Relaxed structures from a DFT study of BMe3 adsorbed on amorphous Al2O3 with 7.2 OH per nm²

They can include metastable forms and reference structures, such as a clean host or a free molecule. Learned potentials proposed many of the starting structures, and made any amorphous part.

A slab (Al36BC3H23O61), relaxed in r2SCAN+rVV10 with the first 52 atoms held:
124
Lattice="10.3634 0 0 -0.0736 10.699 0 0 0 33" pbc="T T F"
H 0.559 4.656 5
H 9.607 0.713 5.199
H 5.632 10.403 5.731
O 0.467 5.129 5.829
O 9.748 10.666 5.761
H 9.216 6.821 6.071
O 5.081 10.394 6.52
H 5.85 3.325 6.611
H 1.074 0.032 6.696
O 8.667 6.339 6.703
O 9.895 2.857 6.856
O 7.309 9.059 6.923
O 7.394 1.112 7.008
O 5.21 2.731 7.013
O 2.407 3.369 7.13
Al 9.449 4.684 7.081
Al 1.776 5.05 7.104
O 2.843 6.349 7.106
Al 8.641 10.293 7.097
O 1.708 0.529 7.281
Al 1.059 2.227 7.485
Al 5.694 1.061 7.626
O 7.882 4.029 7.639
O 9.609 8.793 7.656
Al 5.698 9.097 7.78
Al 8.473 2.212 7.85
Al 8.071 7.673 7.858
O 3.776 9.044 8.201
Al 3.864 3.176 8.336
O 0.419 4.942 8.326
O 9.387 0.712 8.424
Al 3.141 7.388 8.432
O 4.031 1.361 8.509
O 6.329 7.542 8.528
Al 2.936 10.63 8.5
O 5.972 10.427 8.972
Al 6.879 4.149 9.114
O 0.801 2.328 9.245
O 5.134 4.168 9.174
Al 10.305 8.272 9.16
O 1.593 7.613 9.329
O 9.011 7.104 9.36
O 7.605 2.534 9.503
O 2.728 4.054 9.619
Al 0.226 0.58 9.739
O 4.096 6.629 9.674
Al 0.954 4.024 9.782
O 1.936 10.629 9.955
O 7.274 5.504 10.122
Al 5.875 6.843 10.183
O 9.971 9.604 10.252
Al 4.009 4.947 10.604
Al 5.891 10.117 10.64
Al 8.889 5.933 10.702
O 10.06 4.553 10.956
Al 8.011 1.818 11.091
Al 1.99 7.266 11.079
O 9.74 1.326 11.211
O 6.375 8.446 11.192
O 4.388 10.528 11.492
O 6.888 0.549 11.577
O 2.479 5.651 11.571
O 5.234 5.972 11.619
O 0.279 7.433 11.676
Al 2.551 10.405 11.694
O 4.511 3.573 11.773
Al 10.093 9.131 11.896
O 2.742 8.532 12.053
O 7.621 3.12 12.182
O 2.301 1.435 12.317
O 8.62 5.933 12.512
O 0.876 10.229 12.541
Al 0.384 1.209 12.718
Al 3.484 2.594 12.831
Al 6.007 3.33 12.79
Al 9.685 4.374 12.818
Al 7.065 8.508 12.874
Al 5.33 0.234 13.032
O 8.816 8.623 12.958
O 0.304 2.921 13.332
Al 2.272 5.355 13.313
Al 5.137 6.137 13.322
O 5.056 1.905 13.493
O 0.556 5.528 13.544
Al 9.971 7.056 13.471
H 1.239 3.248 13.665
O 2.629 3.745 13.806
O 6.49 7.146 13.804
O 6.587 9.985 13.784
O 9.376 0.929 13.927
O 6.05 4.716 13.92
O 3.498 6.576 13.876
Al 2.857 8.341 13.903
O 3.795 10.006 13.891
Al 7.648 5.636 14.097
O 1.018 8.061 14.206
O 8.659 4.146 14.342
Al 8.008 10.665 14.662
H 3.764 10.302 14.82
Al 9.14 2.514 14.874
O 8.858 6.758 14.94
H 0.809 8.432 15.077
O 7.564 1.578 15.343
H 8.562 7.605 15.342
O 3.169 8.409 15.728
O 8.43 9.416 15.781
H 0.949 10.268 15.884
H 3.496 0.825 16.031
H 6.958 1.766 16.06
H 3.276 7.542 16.126
O 10.116 2.457 16.276
H 9.107 9.61 16.435
H 0.218 3.221 16.61
H 4.809 10.542 16.603
C 3.823 0.079 16.775
C 1.235 9.777 16.826
B 2.818 9.451 16.95
H 0.63 8.865 16.962
H 0.917 10.472 17.61
H 3.788 0.63 17.72
H 4.27 8.374 18.323
C 3.202 8.617 18.272
H 2.646 7.674 18.356
H 2.969 9.184 19.177

A slab (Al36BC3H23O61), relaxed in r2SCAN+rVV10 with the first 52 atoms held:
124
Lattice="10.3634 0 0 -0.0736 10.699 0 0 0 33" pbc="T T F"
H 0.559 4.656 5
H 9.607 0.713 5.199
H 5.632 10.403 5.731
O 0.467 5.129 5.829
O 9.748 10.666 5.761
H 9.216 6.821 6.071
O 5.081 10.394 6.52
H 5.85 3.325 6.611
H 1.074 0.032 6.696
O 8.667 6.339 6.703
O 9.895 2.857 6.856
O 7.309 9.059 6.923
O 7.394 1.112 7.008
O 5.21 2.731 7.013
O 2.407 3.369 7.13
Al 9.449 4.684 7.081
Al 1.776 5.05 7.104
O 2.843 6.349 7.106
Al 8.641 10.293 7.097
O 1.708 0.529 7.281
Al 1.059 2.227 7.485
Al 5.694 1.061 7.626
O 7.882 4.029 7.639
O 9.609 8.793 7.656
Al 5.698 9.097 7.78
Al 8.473 2.212 7.85
Al 8.071 7.673 7.858
O 3.776 9.044 8.201
Al 3.864 3.176 8.336
O 0.419 4.942 8.326
O 9.387 0.712 8.424
Al 3.141 7.388 8.432
O 4.031 1.361 8.509
O 6.329 7.542 8.528
Al 2.936 10.63 8.5
O 5.972 10.427 8.972
Al 6.879 4.149 9.114
O 0.801 2.328 9.245
O 5.134 4.168 9.174
Al 10.305 8.272 9.16
O 1.593 7.613 9.329
O 9.011 7.104 9.36
O 7.605 2.534 9.503
O 2.728 4.054 9.619
Al 0.226 0.58 9.739
O 4.096 6.629 9.674
Al 0.954 4.024 9.782
O 1.936 10.629 9.955
O 7.274 5.504 10.122
Al 5.875 6.843 10.183
O 9.971 9.604 10.252
Al 4.009 4.947 10.604
Al 5.882 10.122 10.641
Al 8.892 5.931 10.704
O 10.068 4.559 10.958
Al 8.007 1.812 11.092
Al 1.992 7.282 11.081
O 9.728 1.313 11.201
O 6.365 8.45 11.191
O 4.384 10.546 11.493
O 6.882 0.545 11.583
O 2.468 5.65 11.559
O 5.236 5.97 11.617
O 0.284 7.443 11.684
Al 2.549 10.399 11.7
O 4.484 3.603 11.81
Al 10.095 9.145 11.902
O 2.755 8.527 12.069
O 7.602 3.105 12.191
O 2.284 1.46 12.271
O 8.628 5.936 12.512
O 0.888 10.241 12.528
Al 0.382 1.227 12.711
Al 3.496 2.547 12.795
Al 6.004 3.346 12.806
Al 9.705 4.366 12.827
Al 7.065 8.52 12.869
Al 5.333 0.233 13.044
O 8.814 8.628 12.96
Al 2.257 5.401 13.29
Al 5.14 6.152 13.319
O 0.187 2.887 13.356
O 5.053 1.916 13.497
Al 9.961 7.063 13.471
O 0.559 5.529 13.562
O 2.579 3.721 13.801
O 6.495 7.154 13.795
O 6.591 9.989 13.796
O 9.394 0.84 13.93
H 1.636 3.345 13.872
O 6.038 4.728 13.928
O 3.497 6.544 13.868
Al 2.863 8.348 13.944
O 3.792 10.067 13.873
Al 7.647 5.648 14.096
O 1 8.061 14.198
O 8.638 4.169 14.356
Al 9.196 2.508 14.701
Al 8.019 10.636 14.688
H 3.698 10.268 14.82
O 8.857 6.763 14.943
H 0.85 8.38 15.097
H 2.234 1.526 15.25
O 7.645 1.584 15.346
H 8.567 7.611 15.349
H 1.048 0.212 15.402
O 3.138 8.554 15.675
O 8.422 9.368 15.801
C 1.675 0.91 15.971
H 7.049 1.849 16.047
O 10.159 2.722 16.192
H 3.121 7.802 16.264
H 2.413 0.292 16.495
H 10.253 3.641 16.456
H 8.886 9.583 16.614
B 0.873 1.814 17.048
H 2.382 3.515 17.036
H 9.506 0.441 17.562
C 1.818 2.91 17.759
C 10.335 0.951 18.071
H 2.558 2.426 18.403
H 1.261 3.601 18.406
H 0.559 0.179 18.579
H 9.872 1.565 18.852

A slab (Al36BC3H23O61), relaxed in r2SCAN+rVV10 with the first 52 atoms held:
124
Lattice="10.3634 0 0 -0.0736 10.699 0 0 0 33" pbc="T T F"
H 0.559 4.656 5
H 9.607 0.713 5.199
H 5.632 10.403 5.731
O 0.467 5.129 5.829
O 9.748 10.666 5.761
H 9.216 6.821 6.071
O 5.081 10.394 6.52
H 5.85 3.325 6.611
H 1.074 0.032 6.696
O 8.667 6.339 6.703
O 9.895 2.857 6.856
O 7.309 9.059 6.923
O 7.394 1.112 7.008
O 5.21 2.731 7.013
O 2.407 3.369 7.13
Al 9.449 4.684 7.081
Al 1.776 5.05 7.104
O 2.843 6.349 7.106
Al 8.641 10.293 7.097
O 1.708 0.529 7.281
Al 1.059 2.227 7.485
Al 5.694 1.061 7.626
O 7.882 4.029 7.639
O 9.609 8.793 7.656
Al 5.698 9.097 7.78
Al 8.473 2.212 7.85
Al 8.071 7.673 7.858
O 3.776 9.044 8.201
Al 3.864 3.176 8.336
O 0.419 4.942 8.326
O 9.387 0.712 8.424
Al 3.141 7.388 8.432
O 4.031 1.361 8.509
O 6.329 7.542 8.528
Al 2.936 10.63 8.5
O 5.972 10.427 8.972
Al 6.879 4.149 9.114
O 0.801 2.328 9.245
O 5.134 4.168 9.174
Al 10.305 8.272 9.16
O 1.593 7.613 9.329
O 9.011 7.104 9.36
O 7.605 2.534 9.503
O 2.728 4.054 9.619
Al 0.226 0.58 9.739
O 4.096 6.629 9.674
Al 0.954 4.024 9.782
O 1.936 10.629 9.955
O 7.274 5.504 10.122
Al 5.875 6.843 10.183
O 9.971 9.604 10.252
Al 4.009 4.947 10.604
Al 5.891 10.118 10.64
Al 8.889 5.932 10.702
O 10.06 4.553 10.956
Al 8.011 1.817 11.091
Al 1.991 7.267 11.08
O 9.74 1.326 11.211
O 6.375 8.446 11.192
O 4.388 10.528 11.493
O 6.889 0.549 11.577
O 2.479 5.651 11.571
O 5.234 5.972 11.619
O 0.28 7.434 11.677
Al 2.551 10.405 11.693
O 4.512 3.572 11.773
Al 10.093 9.131 11.896
O 2.742 8.533 12.054
O 7.622 3.12 12.182
O 2.302 1.434 12.318
O 8.62 5.934 12.512
O 0.876 10.229 12.541
Al 0.385 1.209 12.718
Al 3.485 2.593 12.832
Al 6.007 3.33 12.79
Al 9.685 4.374 12.818
Al 7.066 8.508 12.874
Al 5.331 0.233 13.034
O 8.817 8.623 12.958
O 0.304 2.921 13.332
Al 2.272 5.354 13.313
Al 5.138 6.136 13.322
O 5.056 1.905 13.493
O 0.557 5.528 13.544
Al 9.972 7.056 13.471
H 1.239 3.248 13.665
O 2.63 3.745 13.806
O 6.491 7.146 13.805
O 6.588 9.985 13.785
O 9.377 0.929 13.928
O 6.051 4.716 13.92
O 3.499 6.576 13.875
Al 2.859 8.341 13.904
O 3.799 10.003 13.894
Al 7.649 5.636 14.097
O 1.019 8.061 14.207
O 8.659 4.146 14.342
Al 8.01 10.665 14.663
H 3.77 10.297 14.824
Al 9.141 2.515 14.874
O 8.859 6.759 14.94
H 0.812 8.425 15.081
O 7.566 1.578 15.344
H 8.563 7.605 15.342
O 3.168 8.405 15.73
O 8.431 9.415 15.781
H 0.937 10.254 15.908
H 3.476 0.815 16.038
H 6.959 1.767 16.061
H 3.278 7.536 16.124
O 10.119 2.459 16.276
H 9.11 9.607 16.435
H 0.214 3.226 16.612
H 4.797 10.544 16.609
C 3.809 0.073 16.782
C 1.229 9.754 16.843
H 0.63 8.837 16.971
B 2.815 9.438 16.958
H 0.91 10.437 17.636
H 3.773 0.624 17.727
H 4.281 8.365 18.319
C 3.212 8.601 18.274
H 2.662 7.654 18.357
H 2.979 9.163 19.184

A slab (Al36BC3H23O61), relaxed in r2SCAN+rVV10 with the first 52 atoms held:
124
Lattice="10.3634 0 0 -0.0736 10.699 0 0 0 33" pbc="T T F"
H 0.559 4.656 5
H 9.607 0.713 5.199
H 5.632 10.403 5.731
O 0.467 5.129 5.829
O 9.748 10.666 5.761
H 9.216 6.821 6.071
O 5.081 10.394 6.52
H 5.85 3.325 6.611
H 1.074 0.032 6.696
O 8.667 6.339 6.703
O 9.895 2.857 6.856
O 7.309 9.059 6.923
O 7.394 1.112 7.008
O 5.21 2.731 7.013
O 2.407 3.369 7.13
Al 9.449 4.684 7.081
Al 1.776 5.05 7.104
O 2.843 6.349 7.106
Al 8.641 10.293 7.097
O 1.708 0.529 7.281
Al 1.059 2.227 7.485
Al 5.694 1.061 7.626
O 7.882 4.029 7.639
O 9.609 8.793 7.656
Al 5.698 9.097 7.78
Al 8.473 2.212 7.85
Al 8.071 7.673 7.858
O 3.776 9.044 8.201
Al 3.864 3.176 8.336
O 0.419 4.942 8.326
O 9.387 0.712 8.424
Al 3.141 7.388 8.432
O 4.031 1.361 8.509
O 6.329 7.542 8.528
Al 2.936 10.63 8.5
O 5.972 10.427 8.972
Al 6.879 4.149 9.114
O 0.801 2.328 9.245
O 5.134 4.168 9.174
Al 10.305 8.272 9.16
O 1.593 7.613 9.329
O 9.011 7.104 9.36
O 7.605 2.534 9.503
O 2.728 4.054 9.619
Al 0.226 0.58 9.739
O 4.096 6.629 9.674
Al 0.954 4.024 9.782
O 1.936 10.629 9.955
O 7.274 5.504 10.122
Al 5.875 6.843 10.183
O 9.971 9.604 10.252
Al 4.009 4.947 10.604
Al 5.891 10.116 10.639
Al 8.889 5.931 10.701
O 10.061 4.551 10.957
Al 8.011 1.817 11.092
Al 1.99 7.268 11.079
O 9.741 1.328 11.214
O 6.376 8.446 11.192
O 4.39 10.529 11.489
O 6.886 0.548 11.579
O 2.482 5.654 11.575
O 5.235 5.972 11.618
O 0.279 7.436 11.677
Al 2.553 10.408 11.695
O 4.508 3.573 11.774
Al 10.092 9.134 11.896
O 2.739 8.534 12.053
O 7.614 3.12 12.177
O 2.301 1.438 12.316
O 8.62 5.935 12.509
O 0.876 10.23 12.538
Al 0.387 1.211 12.725
Al 3.483 2.596 12.835
Al 6.003 3.334 12.79
Al 9.688 4.371 12.819
Al 7.067 8.511 12.874
Al 5.345 0.239 13.026
O 8.817 8.625 12.959
Al 2.273 5.362 13.319
Al 5.137 6.141 13.32
O 0.308 2.921 13.352
O 5.056 1.907 13.495
O 0.555 5.524 13.542
Al 9.969 7.054 13.463
H 1.246 3.252 13.674
O 2.634 3.751 13.81
O 6.491 7.149 13.804
O 6.598 9.989 13.786
O 9.369 0.94 13.926
O 6.047 4.72 13.919
O 3.504 6.586 13.881
Al 2.845 8.345 13.901
O 3.813 10.003 13.88
Al 7.647 5.637 14.093
O 1.014 8.052 14.203
O 8.65 4.143 14.329
Al 8.02 10.661 14.669
H 3.682 10.328 14.785
Al 9.127 2.52 14.883
O 8.861 6.754 14.935
H 0.861 8.243 15.142
H 1.296 10.568 15.193
H 8.573 7.597 15.347
O 7.565 1.566 15.365
O 3.099 8.44 15.731
H 2.763 0.777 15.812
O 8.451 9.412 15.786
C 1.982 0.049 16.088
H 7.034 1.737 16.144
H 3.393 7.629 16.154
O 10.011 2.519 16.346
H 9.043 9.607 16.515
H 0.221 3.24 16.597
H 1.331 0.614 16.762
H 0.373 8.292 16.845
B 2.425 9.418 16.864
H 4.467 10.21 17.443
C 1.208 8.561 17.512
C 3.605 9.72 17.915
H 1.545 7.614 17.953
H 0.749 9.129 18.329
H 3.985 8.817 18.408
H 3.263 10.387 18.713

A slab (Al36BC3H23O61), relaxed in r2SCAN+rVV10 with the first 52 atoms held:
124
Lattice="10.3634 0 0 -0.0736 10.699 0 0 0 33" pbc="T T F"
H 0.559 4.656 5
H 9.607 0.713 5.199
H 5.632 10.403 5.731
O 0.467 5.129 5.829
O 9.748 10.666 5.761
H 9.216 6.821 6.071
O 5.081 10.394 6.52
H 5.85 3.325 6.611
H 1.074 0.032 6.696
O 8.667 6.339 6.703
O 9.895 2.857 6.856
O 7.309 9.059 6.923
O 7.394 1.112 7.008
O 5.21 2.731 7.013
O 2.407 3.369 7.13
Al 9.449 4.684 7.081
Al 1.776 5.05 7.104
O 2.843 6.349 7.106
Al 8.641 10.293 7.097
O 1.708 0.529 7.281
Al 1.059 2.227 7.485
Al 5.694 1.061 7.626
O 7.882 4.029 7.639
O 9.609 8.793 7.656
Al 5.698 9.097 7.78
Al 8.473 2.212 7.85
Al 8.071 7.673 7.858
O 3.776 9.044 8.201
Al 3.864 3.176 8.336
O 0.419 4.942 8.326
O 9.387 0.712 8.424
Al 3.141 7.388 8.432
O 4.031 1.361 8.509
O 6.329 7.542 8.528
Al 2.936 10.63 8.5
O 5.972 10.427 8.972
Al 6.879 4.149 9.114
O 0.801 2.328 9.245
O 5.134 4.168 9.174
Al 10.305 8.272 9.16
O 1.593 7.613 9.329
O 9.011 7.104 9.36
O 7.605 2.534 9.503
O 2.728 4.054 9.619
Al 0.226 0.58 9.739
O 4.096 6.629 9.674
Al 0.954 4.024 9.782
O 1.936 10.629 9.955
O 7.274 5.504 10.122
Al 5.875 6.843 10.183
O 9.971 9.604 10.252
Al 4.009 4.947 10.604
Al 5.888 10.121 10.642
Al 8.891 5.937 10.704
O 10.051 4.546 10.952
Al 8.016 1.818 11.087
Al 1.985 7.266 11.082
O 9.744 1.329 11.211
O 6.371 8.447 11.195
O 4.389 10.535 11.498
O 6.888 0.555 11.577
O 2.473 5.647 11.564
O 5.236 5.969 11.623
O 0.259 7.416 11.656
Al 2.553 10.397 11.687
O 4.514 3.565 11.764
Al 10.095 9.121 11.898
O 2.729 8.536 12.059
O 7.635 3.127 12.177
O 2.309 1.428 12.324
O 8.605 5.925 12.517
O 0.878 10.226 12.531
Al 0.4 1.205 12.711
Al 3.493 2.59 12.83
Al 6.013 3.338 12.773
Al 9.664 4.358 12.806
Al 7.06 8.499 12.876
Al 5.347 0.233 13.041
O 8.811 8.62 12.961
O 0.304 2.916 13.335
Al 2.266 5.355 13.308
Al 5.124 6.143 13.328
O 5.075 1.914 13.496
O 0.546 5.508 13.531
Al 9.952 7.032 13.455
H 1.237 3.25 13.657
O 2.636 3.744 13.805
O 6.486 7.141 13.817
O 6.62 9.988 13.784
O 9.411 0.917 13.93
O 6.034 4.709 13.925
O 3.483 6.579 13.862
Al 2.837 8.341 13.931
O 3.886 9.992 13.903
Al 7.637 5.623 14.123
O 0.969 8.047 14.163
O 8.652 4.128 14.341
Al 8.05 10.645 14.648
Al 9.164 2.505 14.867
O 8.864 6.739 14.941
H 3.881 10.077 14.873
H 0.78 8.449 15.019
O 7.618 1.546 15.362
H 8.588 7.583 15.354
O 2.994 8.639 15.682
O 8.511 9.405 15.777
H 5.039 2.58 15.931
H 6.928 1.793 15.982
O 10.124 2.495 16.29
H 2.868 7.921 16.302
H 3.236 4.984 16.373
H 0.298 3.251 16.52
H 4.323 6.398 16.499
H 8.916 9.666 16.605
H 6.897 6.047 16.742
H 7.586 4.392 16.782
C 4.094 5.409 16.9
C 5.083 2.894 16.985
B 5.326 4.445 16.964
C 6.771 5.031 17.131
H 4.119 2.6 17.406
H 5.868 2.322 17.493
H 3.773 5.557 17.942
H 6.936 5.128 18.215
